Relaxed crystal structures

KNa(BH4)2 (R-3m), relaxed in r2SCAN:
{"group": "R-3m", "cell": {"a": 4.587, "c": 20.235}, "sites": [["K", "3a", 0, 0, 0], ["Na", "3b", 0, 0, 0.5], ["B", "6c", 0, 0, 0.2384], ["H", "6c", 0, 0, 0.1782], ["H", "18h", 0.1447, 0.8553, 0.2592]]}

RhH2 (Fm-3m), relaxed in r2SCAN:
{"group": "Fm-3m", "cell": {"a": 4.327}, "sites": [["Rh", "4a", 0, 0, 0], ["H", "8c", 0.25, 0.25, 0.25]]}

Ir3H8 (Pm-3m), relaxed in r2SCAN:
{"group": "Pm-3m", "cell": {"a": 4.257}, "sites": [["Ir", "3c", 0, 0.5, 0.5], ["H", "8g", 0.2502, 0.2502, 0.2502]]}

Rh3H8 (Cmmm), relaxed in r2SCAN:
{"group": "Cmmm", "cell": {"a": 17.427, "b": 3.37, "c": 3.179}, "sites": [["Rh", "2a", 0, 0, 0], ["Rh", "4g", 0.1898, 0, 0], ["H", "2b", 0.5, 0, 0], ["H", "2d", 0, 0, 0.5], ["H", "4g", 0.0969, 0, 0], ["H", "4g", 0.3133, 0, 0], ["H", "4h", 0.1565, 0, 0.5]]}
